Relaxed structures from a DFT study of C on As's site at the Ga core of the 30° Shockley partial in GaAs (F-43m)

They can include metastable forms and reference structures, such as a clean host or a free molecule. Learned potentials proposed many of the starting structures, and made any amorphous part.

The defect in the dipole's cell (As287CGa288, charge -1), relaxed in r2SCAN:
576
Lattice="21.4436 -19.6645 0.9696 20.3312 19.6645 -0.8532 0 0 16.0337" pbc="T T T"
As 12.495 9.421 -0.36
Ga 28.728 10.215 -0.289
As 17.195 6.139 -0.183
As 24.154 6.12 -0.155
Ga 19.519 6.944 -0.152
Ga 26.463 6.931 -0.21
As 19.49 9.397 -0.162
As 26.429 9.384 -0.212
Ga 14.828 10.237 -0.23
Ga 21.808 10.208 -0.158
As 14.856 12.697 -0.2
Ga 17.262 3.688 -0.119
Ga 24.223 3.666 -0.102
As 21.806 12.662 -0.12
Ga 17.189 13.501 -0.127
Ga 24.116 13.476 -0.149
As 24.137 15.931 -0.073
Ga 22.033 0.398 0.044
As 17.249 15.95 -0.042
Ga 19.577 16.774 -0.015
As 12.969 -0.455 0.142
Ga 15.215 0.417 0.053
Ga 26.865 -2.856 0.234
Ga 12.988 -2.918 0.288
As 29.323 -6.897 0.4
As 31.727 -3.482 0.402
Ga 10.732 -6.309 0.47
Ga 31.659 -5.979 0.495
As 10.758 -3.898 0.477
As 8.395 -7.014 0.595
Ga 6.1 -2.903 0.721
As 6.136 -0.426 0.861
Ga 34.06 -2.375 0.983
Ga 3.896 0.443 0.969
As 41.223 -0.429 1.099
Ga 38.924 0.382 1.146
As 4.216 2.886 1.206
C 34.232 -0.362 1.35
Ga 6.577 3.692 1.268
As 6.636 6.151 1.369
Ga 34.49 3.77 1.507
As 34.523 6.204 1.538
As 32.234 2.902 1.638
Ga 8.981 6.944 1.555
Ga 11.33 10.28 1.613
As 11.426 2.814 1.683
As 13.688 6.139 1.721
Ga 29.918 6.981 1.666
As 29.895 9.424 1.692
As 9.581 -0.621 1.766
Ga 13.742 3.682 1.797
Ga 27.689 3.67 1.836
As 27.626 6.129 1.784
Ga 16.017 6.957 1.806
As 15.999 9.414 1.787
As 22.963 9.388 1.843
Ga 18.327 10.22 1.84
Ga 25.274 10.199 1.803
As 25.264 12.651 1.836
As 30.186 -0.384 1.925
As 18.433 2.861 1.91
As 25.388 2.853 1.904
Ga 20.748 3.672 1.918
As 20.681 6.124 1.861
Ga 22.996 6.935 1.85
As 18.34 12.674 1.879
Ga 20.659 13.489 1.897
As 23.229 -0.419 2.047
Ga 25.535 0.399 2.007
As 20.708 15.944 1.983
Ga 23.022 16.774 1.961
As 16.279 -0.413 2.114
Ga 11.764 0.399 2.075
Ga 18.578 0.411 2.069
Ga 32.503 0.478 2.142
As 18.729 -16.812 2.213
Ga 21.029 -15.964 2.177
As 21.045 -3.684 2.19
Ga 16.409 -2.867 2.217
Ga 23.359 -2.87 2.191
As 21.101 -13.508 2.252
Ga 16.496 -12.674 2.314
Ga 23.419 -12.684 2.262
As 16.503 -10.222 2.336
As 23.449 -10.227 2.289
Ga 18.809 -9.407 2.292
Ga 25.774 -9.408 2.331
As 18.79 -6.953 2.274
As 25.773 -6.952 2.304
Ga 21.101 -6.138 2.257
As 14.117 -3.705 2.308
As 28.059 -3.669 2.28
Ga 30.379 -2.805 2.296
Ga 14.156 -6.161 2.353
Ga 28.102 -6.123 2.373
Ga 9.557 -3.011 2.409
As 30.452 -10.243 2.482
Ga 11.878 -9.448 2.466
As 11.863 -7.003 2.496
As 32.796 -6.907 2.53
Ga 7.236 -6.205 2.615
Ga 35.126 -6.088 2.739
As 7.252 -3.759 2.671
Ga 7.49 0.416 2.748
As 35.189 -3.626 2.838
Ga 37.553 -2.879 2.949
As 2.825 -0.425 2.979
Ga 35.373 0.216 2.975
Ga 0.535 0.417 3.038
As 37.737 -0.429 3.114
As 7.793 2.831 3.261
As 35.597 2.765 3.414
Ga 10.167 3.595 3.608
Ga 31.114 3.78 3.64
As 10.162 6.081 3.593
Ga 33.379 6.981 3.563
As 12.493 9.421 3.647
As 31.064 6.211 3.656
Ga 12.491 6.946 3.698
Ga 28.742 10.214 3.716
As 14.926 2.859 3.845
As 28.852 2.854 3.823
As 17.189 6.133 3.827
Ga 26.471 6.941 3.794
As 19.49 9.397 3.846
As 26.435 9.394 3.795
Ga 14.822 10.251 3.772
As 14.836 12.717 3.796
Ga 28.995 0.378 3.94
As 21.921 2.854 3.931
Ga 17.253 3.678 3.894
Ga 24.226 3.668 3.902
As 24.162 6.123 3.851
Ga 19.513 6.942 3.858
Ga 21.808 10.211 3.852
As 21.817 12.667 3.888
Ga 17.175 13.498 3.885
Ga 24.131 13.486 3.859
As 24.18 15.946 3.934
As 26.684 -0.416 4.034
Ga 22.068 0.402 4.04
As 17.236 15.949 3.985
Ga 19.557 16.779 4.001
As 19.77 -0.415 4.063
Ga 15.057 0.414 4.087
As 22.177 -16.785 4.175
Ga 17.539 -16.002 4.218
Ga 24.504 -15.953 4.187
As 17.578 -3.69 4.218
As 24.538 -3.688 4.217
Ga 19.88 -2.868 4.185
Ga 26.86 -2.86 4.248
As 12.732 -0.434 4.199
As 17.628 -13.531 4.295
As 24.58 -13.498 4.269
Ga 19.935 -12.697 4.264
Ga 26.911 -12.681 4.332
As 19.961 -10.235 4.292
Ga 22.277 -9.413 4.289
As 15.328 -6.968 4.342
As 22.267 -6.957 4.27
Ga 17.631 -6.144 4.28
Ga 24.59 -6.142 4.293
Ga 12.94 -2.884 4.301
As 13.048 -10.246 4.44
As 26.95 -10.22 4.35
Ga 15.348 -9.419 4.352
As 29.302 -6.927 4.406
As 31.668 -3.578 4.389
Ga 29.284 -9.397 4.459
Ga 10.673 -6.147 4.488
Ga 31.632 -6.05 4.5
As 10.637 -3.665 4.502
As 8.386 -7 4.604
Ga 6.168 -2.903 4.724
Ga 32.321 0.597 4.696
As 6.41 -0.438 4.82
Ga 34.056 -2.839 4.873
Ga 4.08 0.416 4.942
As 41.116 -0.419 5.121
As 34.441 -0.442 5.211
Ga 38.81 0.413 5.183
As 4.243 2.873 5.205
Ga 6.59 3.679 5.262
Ga 34.516 3.701 5.436
As 6.644 6.141 5.366
As 34.536 6.156 5.532
As 32.24 2.908 5.593
Ga 8.983 6.937 5.558
Ga 11.327 10.268 5.626
As 11.383 2.791 5.715
As 13.675 6.123 5.734
Ga 29.919 6.972 5.687
As 29.897 9.418 5.705
Ga 13.721 3.658 5.815
Ga 27.684 3.672 5.812
As 27.624 6.129 5.789
Ga 16.006 6.951 5.812
As 15.992 9.412 5.789
Ga 18.323 10.215 5.847
Ga 25.272 10.194 5.812
As 30.304 -0.346 5.921
As 18.438 2.862 5.916
As 25.385 2.851 5.909
Ga 20.752 3.672 5.924
As 20.683 6.125 5.868
Ga 22.997 6.933 5.855
As 22.961 9.386 5.851
As 25.258 12.645 5.851
As 18.338 12.669 5.883
Ga 20.659 13.49 5.899
Ga 18.595 0.411 6.04
Ga 25.516 0.397 6.025
As 20.714 15.947 5.981
Ga 23.028 16.781 5.956
As 16.303 -0.419 6.061
As 23.214 -0.421 6.065
As 18.697 -16.791 6.216
Ga 21.014 -15.963 6.187
As 21.043 -3.686 6.204
Ga 16.411 -2.872 6.21
Ga 23.356 -2.872 6.2
As 21.094 -13.505 6.261
Ga 16.498 -12.684 6.312
Ga 23.413 -12.679 6.271
As 16.502 -10.229 6.347
As 23.447 -10.222 6.298
Ga 18.808 -9.411 6.301
Ga 25.774 -9.405 6.342
As 18.788 -6.956 6.288
As 25.777 -6.946 6.313
Ga 14.161 -6.166 6.347
Ga 21.1 -6.14 6.268
As 14.119 -3.711 6.286
As 28.084 -3.656 6.284
Ga 30.413 -2.775 6.305
Ga 11.623 0.388 6.272
Ga 11.878 -9.452 6.442
As 11.866 -7.008 6.438
Ga 28.108 -6.116 6.382
As 30.45 -10.253 6.489
As 32.79 -6.925 6.547
Ga 7.229 -6.218 6.634
Ga 9.523 -3.01 6.627
As 7.225 -3.776 6.717
Ga 35.13 -6.138 6.786
As 35.173 -3.686 6.904
As 2.851 -0.415 6.915
Ga 37.522 -2.879 6.97
Ga 0.552 0.419 6.99
Ga 7.343 0.435 6.951
As 37.706 -0.423 7.212
As 9.512 -0.615 7.256
Ga 35.409 0.428 7.315
As 7.753 2.855 7.29
As 35.589 2.889 7.467
Ga 10.144 3.61 7.632
Ga 31.106 3.688 7.634
As 10.152 6.089 7.606
Ga 33.38 6.967 7.556
As 31.08 6.15 7.66
Ga 12.486 6.944 7.709
As 12.492 9.416 7.659
Ga 28.73 10.209 7.721
As 28.823 2.873 7.823
As 17.192 6.145 7.834
Ga 26.465 6.929 7.802
As 26.43 9.382 7.803
Ga 14.828 10.227 7.79
As 14.852 12.685 7.824
Ga 29.031 0.428 7.88
As 14.947 2.858 7.852
As 21.917 2.85 7.94
Ga 17.26 3.691 7.898
Ga 24.226 3.664 7.909
As 24.156 6.118 7.859
Ga 19.517 6.946 7.866
As 19.487 9.399 7.856
Ga 21.805 10.209 7.86
As 21.803 12.664 7.898
Ga 17.185 13.493 7.893
Ga 24.113 13.477 7.868
As 24.135 15.933 7.946
As 26.719 -0.411 8.021
As 17.245 15.946 7.986
Ga 19.575 16.778 8.007
As 19.731 -0.414 8.077
Ga 15.213 0.418 8.07
Ga 22.038 0.398 8.052
As 22.179 -16.785 8.174
Ga 17.565 -15.971 8.246
Ga 24.509 -15.958 8.184
As 17.562 -3.686 8.228
As 24.545 -3.683 8.223
Ga 19.868 -2.867 8.193
Ga 26.869 -2.858 8.248
As 12.968 -0.455 8.16
As 17.633 -13.51 8.309
As 24.581 -13.501 8.269
Ga 19.941 -12.688 8.276
Ga 26.915 -12.693 8.334
As 19.966 -10.23 8.301
Ga 22.281 -9.41 8.3
As 22.272 -6.954 8.278
Ga 17.619 -6.142 8.29
Ga 24.593 -6.138 8.301
Ga 12.988 -2.918 8.306
As 13.032 -10.24 8.442
As 26.949 -10.229 8.357
Ga 15.337 -9.422 8.359
As 15.313 -6.966 8.352
As 29.295 -6.932 8.418
As 31.644 -3.58 8.412
Ga 29.282 -9.404 8.467
Ga 10.732 -6.31 8.488
Ga 31.626 -6.058 8.514
As 10.758 -3.899 8.495
As 8.396 -7.018 8.609
Ga 6.097 -2.902 8.739
Ga 33.999 -2.805 8.903
As 6.128 -0.426 8.879
Ga 3.883 0.441 8.988
As 41.211 -0.424 9.127
Ga 38.918 0.409 9.195
As 4.21 2.885 9.224
As 34.181 -0.369 9.318
Ga 6.572 3.689 9.286
As 6.632 6.147 9.387
Ga 34.489 3.726 9.519
As 34.527 6.172 9.551
Ga 8.978 6.937 9.574
Ga 11.327 10.267 9.637
As 11.425 2.814 9.701
As 32.189 2.977 9.674
As 13.687 6.14 9.74
Ga 29.919 6.977 9.672
As 29.897 9.421 9.703
As 9.579 -0.621 9.782
Ga 13.742 3.683 9.815
As 27.628 6.126 9.798
Ga 16.015 6.96 9.827
As 15.996 9.418 9.813
Ga 25.275 10.197 9.817
As 18.434 2.861 9.925
As 25.387 2.851 9.918
Ga 20.75 3.671 9.933
Ga 27.688 3.669 9.851
As 20.682 6.123 9.876
Ga 22.997 6.933 9.865
As 22.964 9.387 9.857
Ga 18.325 10.22 9.859
As 25.264 12.65 9.851
As 18.336 12.675 9.901
Ga 20.656 13.491 9.916
As 30.05 -0.411 9.959
Ga 25.53 0.398 10.012
As 20.705 15.947 10.004
Ga 23.019 16.775 9.98
As 16.28 -0.414 10.129
As 23.225 -0.421 10.058
Ga 11.762 0.399 10.093
Ga 18.581 0.411 10.083
As 18.717 -16.791 10.231
Ga 21.028 -15.963 10.197
As 21.045 -3.685 10.206
Ga 16.41 -2.868 10.233
Ga 23.36 -2.872 10.206
As 21.1 -13.506 10.27
Ga 16.496 -12.681 10.33
Ga 23.419 -12.686 10.28
As 23.447 -10.229 10.307
Ga 18.808 -9.41 10.308
Ga 25.771 -9.412 10.35
As 18.789 -6.956 10.291
As 25.767 -6.956 10.322
Ga 21.101 -6.139 10.274
As 14.117 -3.707 10.324
As 28.055 -3.676 10.299
Ga 30.38 -2.821 10.345
As 16.501 -10.228 10.353
Ga 14.157 -6.164 10.369
Ga 28.094 -6.131 10.395
Ga 9.556 -3.011 10.425
Ga 32.182 0.64 10.398
As 30.448 -10.252 10.501
Ga 11.883 -9.458 10.481
As 11.865 -7.01 10.512
As 32.792 -6.924 10.557
Ga 7.237 -6.208 10.629
As 7.252 -3.761 10.686
Ga 35.133 -6.133 10.792
Ga 7.488 0.416 10.764
As 35.177 -3.679 10.898
Ga 37.536 -2.891 10.974
As 2.814 -0.423 11.002
Ga 0.521 0.418 11.072
As 37.775 -0.44 11.188
Ga 35.49 0.356 11.337
As 7.792 2.831 11.277
As 35.606 2.848 11.489
Ga 10.167 3.595 11.626
As 10.162 6.081 11.612
Ga 33.387 6.965 11.583
Ga 31.085 3.837 11.686
As 31.053 6.252 11.687
Ga 12.492 6.946 11.719
As 12.493 9.422 11.671
Ga 28.743 10.211 11.73
As 28.841 2.858 11.847
As 17.19 6.131 11.844
Ga 26.472 6.94 11.81
As 26.436 9.393 11.811
Ga 14.821 10.253 11.808
As 14.927 2.858 11.862
As 21.922 2.853 11.947
Ga 17.254 3.677 11.911
Ga 24.228 3.666 11.919
As 24.164 6.121 11.867
Ga 19.515 6.941 11.874
As 19.491 9.395 11.863
Ga 21.81 10.209 11.867
As 14.834 12.72 11.855
As 21.818 12.666 11.903
Ga 17.173 13.502 11.909
Ga 24.131 13.485 11.874
As 24.181 15.945 11.949
Ga 28.916 0.378 11.981
As 17.225 15.953 12.013
Ga 19.55 16.78 12.024
As 19.771 -0.416 12.079
As 26.629 -0.423 12.065
Ga 15.059 0.413 12.103
Ga 22.07 0.402 12.056
As 22.17 -16.785 12.198
Ga 24.5 -15.954 12.206
As 17.578 -3.691 12.234
As 24.534 -3.691 12.236
Ga 19.88 -2.869 12.201
As 12.733 -0.434 12.215
Ga 17.567 -15.976 12.26
As 17.634 -13.514 12.32
As 24.578 -13.498 12.288
Ga 19.942 -12.69 12.284
As 19.962 -10.231 12.311
Ga 22.278 -9.412 12.308
As 22.265 -6.957 12.288
Ga 17.631 -6.145 12.297
Ga 24.587 -6.143 12.312
Ga 12.941 -2.885 12.317
Ga 26.856 -2.866 12.27
Ga 26.91 -12.681 12.35
As 26.949 -10.22 12.369
Ga 15.349 -9.421 12.37
As 15.328 -6.97 12.358
As 29.299 -6.926 12.427
As 31.66 -3.572 12.428
As 13.053 -10.258 12.456
Ga 29.283 -9.396 12.477
Ga 10.673 -6.148 12.502
Ga 31.63 -6.047 12.522
As 10.638 -3.666 12.517
As 8.387 -7.002 12.618
Ga 6.169 -2.905 12.739
As 6.413 -0.439 12.835
Ga 34.038 -2.815 12.923
Ga 32.262 0.632 12.882
Ga 4.085 0.417 12.957
As 41.109 -0.419 13.169
As 4.245 2.875 13.221
Ga 38.797 0.406 13.274
Ga 6.592 3.683 13.279
As 34.368 -0.42 13.415
As 6.646 6.145 13.383
Ga 34.51 3.708 13.536
As 32.216 2.966 13.637
As 34.536 6.161 13.571
Ga 8.986 6.944 13.576
Ga 11.33 10.286 13.646
As 11.384 2.79 13.731
Ga 29.91 6.99 13.723
As 29.893 9.431 13.728
Ga 13.722 3.657 13.832
Ga 27.681 3.674 13.843
As 13.676 6.122 13.752
As 27.621 6.132 13.811
Ga 16.009 6.947 13.832
As 15.996 9.406 13.812
Ga 25.273 10.193 13.828
As 30.233 -0.349 13.949
As 18.44 2.86 13.932
As 25.381 2.853 13.932
Ga 20.753 3.671 13.941
As 20.684 6.123 13.884
Ga 22.999 6.932 13.871
As 22.963 9.385 13.866
Ga 18.326 10.214 13.864
As 25.259 12.644 13.866
As 18.343 12.668 13.901
Ga 20.663 13.487 13.915
As 20.717 15.942 13.995
Ga 23.031 16.779 13.971
As 16.304 -0.419 14.077
As 23.202 -0.422 14.091
Ga 18.597 0.41 14.057
Ga 25.498 0.399 14.064
Ga 21.013 -15.963 14.214
As 21.04 -3.687 14.221
Ga 16.412 -2.872 14.227
Ga 23.353 -2.873 14.22
As 18.696 -16.795 14.256
As 21.093 -13.505 14.282
Ga 16.498 -12.682 14.343
Ga 23.413 -12.678 14.291
As 23.448 -10.221 14.316
Ga 18.808 -9.411 14.322
As 18.786 -6.956 14.306
As 25.779 -6.944 14.332
Ga 21.098 -6.141 14.287
As 14.12 -3.71 14.302
As 28.084 -3.65 14.306
Ga 11.625 0.387 14.289
As 16.502 -10.228 14.367
Ga 25.776 -9.401 14.361
Ga 14.162 -6.165 14.363
Ga 28.109 -6.108 14.404
Ga 30.418 -2.772 14.362
As 30.454 -10.243 14.508
Ga 11.879 -9.451 14.455
As 11.866 -7.007 14.452
As 32.796 -6.902 14.569
Ga 7.231 -6.219 14.649
Ga 9.524 -3.01 14.642
As 7.226 -3.777 14.733
Ga 35.12 -6.064 14.832
As 2.867 -0.417 14.932
As 35.136 -3.597 14.995
Ga 37.501 -2.852 14.992
Ga 0.574 0.417 15.011
Ga 7.348 0.436 14.965
As 9.515 -0.615 15.272
As 37.585 -0.397 15.27
As 7.755 2.857 15.306
As 35.561 2.824 15.544
Ga 10.146 3.612 15.647
As 10.154 6.092 15.622
Ga 33.372 6.988 15.582
Ga 35.179 0.331 15.716
Ga 31.109 3.703 15.694
As 31.075 6.162 15.691
Ga 12.488 6.948 15.725
As 28.827 2.874 15.85
Ga 29.033 0.426 15.944
As 14.948 2.857 15.869
As 21.916 2.851 15.959
As 19.728 -0.414 16.098
As 26.719 -0.409 16.052
As 22.189 -16.786 16.193
Ga 24.516 -15.953 16.201
As 17.562 -3.685 16.245
As 24.542 -3.683 16.241
Ga 19.867 -2.866 16.211
Ga 17.537 -16.003 16.287
As 17.623 -13.531 16.334
As 24.588 -13.495 16.287
Ga 19.931 -12.698 16.296
As 19.962 -10.236 16.32
Ga 22.278 -9.413 16.317
As 22.27 -6.956 16.296
Ga 17.619 -6.14 16.308
Ga 24.592 -6.138 16.318
Ga 26.922 -12.682 16.351
As 26.961 -10.215 16.374
Ga 15.337 -9.416 16.378
As 15.313 -6.962 16.37
As 13.028 -10.225 16.461
Ga 29.296 -9.377 16.483
